Relaxed structures: I4/mmm Sr2TiO4(001) on I-4 Cu2ZnSnS4(001)

4 cells of Sr2TiO4(001) on 2 of Cu2ZnSnS4(001), with [100] along [110]; the film is strained by −1.7% and −1.7% in the plane and +1.3% along its normal. The learned potential PET-MAD placed the film on the substrate, for up to three pairs of terminations. DFT then relaxed up to 6 Å on each side of the interface, with the rest of the substrate held and the rest of the film rigid, and the same atoms of each slab alone.

The interface (20 Cu, 48 O, 40 S, 10 Sn, 24 Sr, 12 Ti and 10 Zn atoms), relaxed in r2SCAN+rVV10:
164
Lattice="5.3958 5.3958 0 -5.3958 5.3958 0 0 0 60.48" pbc="T T F"
Sn -2.011 4.812 7.763
Cu -0.123 2.827 8.682
S 1.45 4.235 8.881
S 3.944 6.588 8.882
S -4.053 4.078 8.983
S -1.204 6.821 8.965
Zn 2.673 2.724 10.054
Zn 2.616 7.963 10.138
Cu 0.039 0.102 10.154
Cu -0.026 5.345 10.216
S 4.023 4.155 11.499
S -1.45 4.073 11.569
S 1.371 6.588 11.588
S -3.949 6.685 11.554
Sn 0.007 2.693 12.896
Cu -2.689 5.389 12.938
Cu 2.738 5.356 12.931
Sn -0.009 8.102 12.879
S -3.968 4.091 14.329
S 1.427 4.091 14.329
S -1.427 6.701 14.329
S 3.968 6.701 14.329
Zn 0 0 15.629
Cu -2.698 2.698 15.629
Cu 2.698 2.698 15.629
Zn 0 5.396 15.629
S 1.305 1.427 16.929
S -1.305 3.968 16.929
S 1.305 6.823 16.929
S -1.305 9.364 16.929
Cu 0 2.698 18.322
Sn -2.698 5.396 18.322
Sn 2.698 5.396 18.322
Cu 0 8.094 18.322
S -1.27 1.393 19.714
S 1.27 4.003 19.714
S -1.27 6.789 19.714
S 1.27 9.399 19.714
Cu 0 0 21.014
Zn -2.698 2.698 21.014
Zn 2.698 2.698 21.014
Cu 0 5.396 21.014
S -1.393 4.125 22.314
S 4.003 4.125 22.314
S -4.003 6.666 22.314
S 1.393 6.666 22.314
Sn 0 2.698 23.706
Cu -2.698 5.396 23.706
Cu 2.698 5.396 23.706
Sn 0 8.094 23.706
S -3.968 4.091 25.098
S 1.427 4.091 25.098
S -1.427 6.701 25.098
S 3.968 6.701 25.098
Zn 0 0 26.398
Cu -2.698 2.698 26.398
Cu 2.698 2.698 26.398
Zn 0 5.396 26.398
S 1.305 1.427 27.698
S -1.305 3.968 27.698
S 1.305 6.823 27.698
S -1.305 9.364 27.698
Cu -0.043 2.66 29.067
Sn -2.771 5.32 29.101
Sn 2.737 5.442 29.097
Cu 0.111 8.21 29.085
S -1.151 6.701 30.287
S 1.351 3.906 30.375
S -1.307 1.47 30.539
S 1.215 9.452 30.655
Cu 0.046 5.314 31.63
Zn -2.446 7.96 31.609
Cu -0.103 0.107 31.966
Zn 2.655 8.043 31.992
S 1.397 1.555 33.092
S 3.84 4.082 33.108
S -1.369 4.211 33.161
S 1.115 6.748 33.16
Sn 1.31 4.159 33.579
Cu -2.042 6.217 34.017
O 1.19 4.071 35.588
O -1.596 6.64 35.955
Sr 1.074 1.272 36.08
Sr -1.571 3.93 36.098
Sr 3.862 3.98 36.068
Sr 1.14 6.708 36.085
O 3.836 6.666 36.091
O 1.141 9.4 36.067
O 2.449 2.642 37.907
O -0.198 2.662 37.948
O -0.192 5.313 37.928
Ti -1.578 6.67 37.95
Ti 1.13 9.377 37.911
O -2.907 5.324 38.016
O 2.469 5.299 37.992
O 5.186 5.332 38.041
Ti 3.825 6.67 37.952
O -0.235 8.024 37.969
O 2.471 8.019 38.028
Ti 1.134 3.983 38.199
Sr 1.117 1.205 39.861
Sr -1.646 3.962 39.861
Sr 3.909 3.987 39.859
Sr 1.136 6.759 39.858
O 1.128 3.966 40.031
O -1.566 6.688 39.969
O 3.839 6.691 40.036
O 1.123 9.362 40.066
O 1.13 1.278 42.351
O -1.568 3.976 42.351
O 3.828 3.976 42.351
O 1.13 6.674 42.351
Sr 1.13 3.98 42.496
Sr -1.568 6.678 42.496
Sr 3.828 6.678 42.496
Sr 1.13 9.376 42.496
Ti 1.13 1.281 44.364
O -0.22 2.629 44.363
O 2.479 2.628 44.365
Ti -1.567 3.979 44.364
Ti 3.828 3.979 44.364
O -2.917 5.327 44.363
O -0.219 5.326 44.365
O 2.478 5.327 44.363
O 5.177 5.326 44.365
Ti 1.13 6.677 44.364
O -0.22 8.024 44.363
O 2.479 8.024 44.365
Sr 1.13 3.98 46.231
Sr -1.568 6.677 46.231
Sr 3.828 6.677 46.231
Sr 1.13 9.375 46.231
O 1.13 1.28 46.377
O -1.568 3.978 46.377
O 3.828 3.978 46.377
O 1.13 6.676 46.377
O 1.128 3.975 48.72
O -1.57 6.672 48.72
O 3.826 6.672 48.72
O 1.128 9.37 48.72
Sr 1.131 1.284 48.862
Sr -1.567 3.982 48.862
Sr 3.829 3.982 48.862
Sr 1.131 6.68 48.862
O -0.22 2.627 50.738
O 2.477 2.627 50.736
Ti 1.13 3.98 50.75
O -2.918 5.324 50.738
O -0.221 5.325 50.736
O 2.478 5.324 50.738
O 5.175 5.324 50.736
Ti -1.567 6.678 50.75
Ti 3.828 6.678 50.75
O -0.22 8.022 50.738
O 2.477 8.022 50.736
Ti 1.13 9.375 50.75
Sr 1.133 1.285 52.565
Sr -1.565 3.983 52.565
Sr 3.831 3.983 52.565
Sr 1.133 6.681 52.565
O 1.128 3.974 52.713
O -1.57 6.672 52.713
O 3.826 6.671 52.713
O 1.128 9.369 52.713

The strained slab of I4/mmm Sr2TiO4(001) alone (48 O, 24 Sr and 12 Ti atoms), relaxed in r2SCAN+rVV10:
84
Lattice="5.3958 5.3958 0 -5.3958 5.3958 0 0 0 30.24" pbc="T T F"
O 1.132 3.98 6.777
O -1.566 6.678 6.777
O 3.83 6.678 6.777
O 1.132 9.376 6.777
Sr 1.132 1.285 6.928
Sr -1.566 3.983 6.928
Sr 3.83 3.983 6.928
Sr 1.132 6.681 6.928
Ti 1.132 3.982 8.744
Ti -1.566 6.68 8.744
Ti 3.83 6.68 8.744
Ti 1.132 9.378 8.744
O -0.217 2.631 8.753
O 2.481 2.631 8.753
O -2.915 5.329 8.753
O -0.217 5.329 8.753
O 2.481 5.329 8.753
O 5.179 5.329 8.753
O -0.217 8.027 8.753
O 2.481 8.027 8.753
Sr 1.132 1.284 10.633
Sr -1.566 3.982 10.633
Sr 3.83 3.982 10.633
Sr 1.132 6.68 10.633
O 1.132 3.98 10.771
O -1.566 6.678 10.771
O 3.83 6.678 10.771
O 1.132 9.376 10.771
O 1.132 1.281 13.107
O -1.566 3.979 13.107
O 3.83 3.979 13.107
O 1.132 6.677 13.107
Sr 1.132 3.983 13.252
Sr -1.565 6.681 13.252
Sr 3.83 6.681 13.252
Sr 1.132 9.379 13.252
Ti 1.133 1.284 15.119
O -0.217 2.631 15.119
O 2.482 2.631 15.12
Ti -1.565 3.982 15.119
Ti 3.83 3.982 15.119
O -2.915 5.329 15.119
O -0.216 5.329 15.12
O 2.48 5.329 15.119
O 5.179 5.329 15.12
Ti 1.132 6.679 15.119
O -0.217 8.027 15.119
O 2.482 8.027 15.12
Sr 1.132 3.982 16.987
Sr -1.565 6.68 16.987
Sr 3.83 6.68 16.987
Sr 1.132 9.378 16.987
O 1.132 1.283 17.133
O -1.566 3.981 17.133
O 3.83 3.981 17.133
O 1.132 6.679 17.133
O 1.13 3.977 19.476
O -1.568 6.675 19.476
O 3.828 6.675 19.476
O 1.13 9.373 19.476
Sr 1.133 1.287 19.617
Sr -1.565 3.985 19.617
Sr 3.831 3.985 19.617
Sr 1.133 6.683 19.617
O -0.218 2.63 21.494
O 2.479 2.63 21.491
Ti 1.132 3.983 21.505
O -2.916 5.327 21.494
O -0.219 5.327 21.491
O 2.48 5.327 21.494
O 5.177 5.327 21.491
Ti -1.565 6.68 21.505
Ti 3.83 6.68 21.505
O -0.218 8.025 21.494
O 2.479 8.025 21.491
Ti 1.133 9.378 21.505
Sr 1.135 1.288 23.321
Sr -1.563 3.986 23.321
Sr 3.833 3.986 23.321
Sr 1.135 6.684 23.321
O 1.13 3.977 23.469
O -1.568 6.674 23.469
O 3.828 6.674 23.469
O 1.13 9.372 23.469

The interface (20 Cu, 48 O, 40 S, 10 Sn, 24 Sr, 12 Ti and 10 Zn atoms), relaxed in r2SCAN+rVV10:
164
Lattice="5.3958 5.3958 0 -5.3958 5.3958 0 0 0 60.48" pbc="T T F"
Cu 2.668 2.717 7.939
Zn 0.033 10.752 8.111
S -1.291 3.991 8.499
S 1.276 6.786 8.494
S 1.306 1.464 8.894
S -1.312 9.31 8.89
Cu -0.228 2.874 10.112
Sn -2.445 5.202 10.086
Sn 2.458 5.595 10.077
Cu 0.237 7.917 10.108
S -1.304 1.371 11.483
S 1.247 4.002 11.48
S -1.238 6.794 11.486
S 1.303 9.428 11.479
Zn -2.701 2.701 12.789
Zn 2.698 2.699 12.76
Cu 0.001 5.392 12.803
Cu 5.391 5.397 12.772
S -1.393 4.125 14.079
S 4.003 4.125 14.079
S -4.003 6.666 14.079
S 1.393 6.666 14.079
Sn 0 2.698 15.472
Cu -2.698 5.396 15.472
Cu 2.698 5.396 15.472
Sn 0 8.094 15.472
S -3.968 4.091 16.864
S 1.427 4.091 16.864
S -1.427 6.701 16.864
S 3.968 6.701 16.864
Zn 0 0 18.164
Cu -2.698 2.698 18.164
Cu 2.698 2.698 18.164
Zn 0 5.396 18.164
S 1.305 1.427 19.464
S -1.305 3.968 19.464
S 1.305 6.823 19.464
S -1.305 9.364 19.464
Cu 0 2.698 20.856
Sn -2.698 5.396 20.856
Sn 2.698 5.396 20.856
Cu 0 8.094 20.856
S -1.27 1.393 22.249
S 1.27 4.003 22.249
S -1.27 6.789 22.249
S 1.27 9.399 22.249
Cu 0 0 23.548
Zn -2.698 2.698 23.548
Zn 2.698 2.698 23.548
Cu 0 5.396 23.548
S -1.393 4.125 24.848
S 4.003 4.125 24.848
S -4.003 6.666 24.848
S 1.393 6.666 24.848
Sn 0 2.698 26.241
Cu -2.698 5.396 26.241
Cu 2.698 5.396 26.241
Sn 0 8.094 26.241
S -3.968 4.091 27.633
S 1.427 4.091 27.633
S -1.427 6.701 27.633
S 3.968 6.701 27.633
Zn 0.008 0.011 28.936
Zn -0.004 5.398 28.932
Cu -2.698 8.092 28.929
Cu 2.695 8.091 28.931
S 1.272 1.479 30.237
S -1.32 3.972 30.23
S 1.322 6.808 30.235
S -1.25 9.312 30.211
Sn 2.672 5.275 31.571
Sn -2.672 5.469 31.59
Cu -0.029 2.765 31.685
Cu 0.067 8.061 31.688
S -1.332 1.344 32.951
S -1.317 6.835 33.031
S 1.173 9.608 32.997
S 1.415 3.874 33.074
Zn 2.276 7.816 33.795
Cu -0.231 5.084 33.877
O 2.062 7.567 35.647
O -0.616 4.818 35.799
Sr -0.533 2.151 35.918
O 2.077 2.156 35.923
O 4.811 4.839 35.926
Sr -3.301 4.931 35.923
Sr 2.189 4.859 35.915
Sr -0.607 7.606 35.929
Ti 2.114 2.177 37.786
O 0.686 3.453 37.847
O -2.022 3.58 37.772
Ti -0.583 4.866 37.823
Ti 4.817 4.871 37.802
O 0.842 6.149 37.751
O -1.858 6.282 37.822
O 3.52 6.305 37.793
O 0.704 8.83 37.838
O 3.39 3.585 37.862
O -4.567 6.147 37.869
Ti 2.111 7.568 37.939
Sr -0.536 2.142 39.699
Sr 2.118 4.821 39.698
Sr -3.289 4.914 39.698
Sr -0.644 7.588 39.701
O -0.593 4.872 39.812
O 2.113 7.548 39.824
O 2.112 2.161 39.89
O 4.794 4.87 39.873
O -0.589 2.165 42.183
O -3.287 4.863 42.183
O 2.108 4.862 42.183
O -0.589 7.56 42.183
Sr 2.109 2.168 42.327
Sr -0.589 4.866 42.327
Sr 4.807 4.866 42.327
Sr 2.109 7.564 42.327
O 0.759 0.817 44.194
Ti -0.589 2.167 44.195
O -1.939 3.515 44.194
O 0.76 3.514 44.196
O 3.457 3.515 44.194
Ti -3.287 4.865 44.195
Ti 2.109 4.865 44.195
O -1.938 6.212 44.196
O 0.759 6.213 44.194
O 3.458 6.212 44.196
Ti -0.589 7.563 44.195
O 0.76 8.91 44.196
Sr 2.109 2.168 46.062
Sr -0.589 4.866 46.062
Sr 4.807 4.866 46.062
Sr 2.109 7.564 46.062
O -0.589 2.167 46.208
O -3.287 4.864 46.208
O 2.109 4.864 46.208
O -0.589 7.562 46.208
O 2.107 2.163 48.551
O -0.591 4.861 48.551
O 4.805 4.861 48.551
O 2.107 7.559 48.551
Sr -0.588 2.17 48.693
Sr -3.286 4.868 48.693
Sr 2.11 4.868 48.693
Sr -0.588 7.566 48.693
O 0.759 0.815 50.569
Ti 2.109 2.168 50.581
O -1.939 3.513 50.569
O 0.758 3.513 50.567
O 3.457 3.513 50.569
Ti -0.589 4.866 50.581
Ti 4.807 4.866 50.581
O -1.94 6.211 50.567
O 0.759 6.211 50.569
O 3.456 6.211 50.567
Ti 2.109 7.564 50.581
O 0.758 8.909 50.567
Sr -0.586 2.171 52.396
Sr -3.284 4.869 52.396
Sr 2.111 4.869 52.396
Sr -0.586 7.567 52.396
O 2.107 2.162 52.544
O -0.591 4.86 52.544
O 4.805 4.86 52.544
O 2.107 7.558 52.544
